Relaxed crystal structures

SbSCl9 (R-3m), relaxed in r2SCAN+D4:
{"group": "R-3m", "cell": {"a": 10.59, "c": 18.341}, "sites": [["Sb", "3a", 0, 0, 0], ["Sb", "3b", 0, 0, 0.5], ["S", "6c", 0, 0, 0.2076], ["Cl", "18h", 0.0985, 0.9015, 0.7465], ["Cl", "18h", 0.107, 0.893, 0.0748], ["Cl", "18h", 0.1065, 0.8935, 0.4249]]}

SOCl2 (P-1), relaxed in r2SCAN+D4:
{"group": "P-1", "cell": {"a": 5.852, "b": 3.974, "c": 9.318, "alpha": 91.01, "beta": 106.55, "gamma": 74.96}, "sites": [["S", "2i", 0.1344, 0.7856, 0.1872], ["O", "2i", -0.0545, 0.1135, 0.1476], ["Cl", "2i", 0.4767, 0.8965, 0.2161], ["Cl", "2i", 0.1753, 0.655, 0.4095]]}

(SOCl2)2(Cl2) (P-1), relaxed in r2SCAN+D4:
{"group": "P-1", "cell": {"a": 3.963, "b": 7.68, "c": 10.081, "alpha": 66.88, "beta": 79.43, "gamma": 67.5}, "sites": [["S", "2i", 0.9609, 0.4745, 0.2145], ["O", "2i", 0.77, 0.424, 0.1334], ["Cl", "2i", 0.5597, 0.6608, 0.3138], ["Cl", "2i", 1.1459, 0.2169, 0.3988], ["Cl", "2i", 0.9385, 0.1059, 0.0431]]}

(SOCl2)2(Cl2) (P-1), relaxed in r2SCAN+rVV10:
{"group": "P-1", "cell": {"a": 3.89, "b": 7.579, "c": 9.976, "alpha": 66.97, "beta": 79.73, "gamma": 67.98}, "sites": [["S", "2i", 0.9584, 0.4778, 0.2143], ["O", "2i", 0.7637, 0.4273, 0.1314], ["Cl", "2i", 0.5511, 0.664, 0.3154], ["Cl", "2i", 0.1461, 0.2157, 0.3994], ["Cl", "2i", 0.9367, 0.1073, 0.0436]]}

SbCl3 (Pnma), relaxed in r2SCAN+D4:
{"group": "Pbnm", "cell": {"a": 6.327, "b": 8.043, "c": 9.191}, "sites": [["Sb", "4c", 0.0207, 0.9845, 0.25], ["Cl", "4c", 0.661, 0.0661, 0.25], ["Cl", "8d", 0.1315, 0.1779, 0.0663]]}
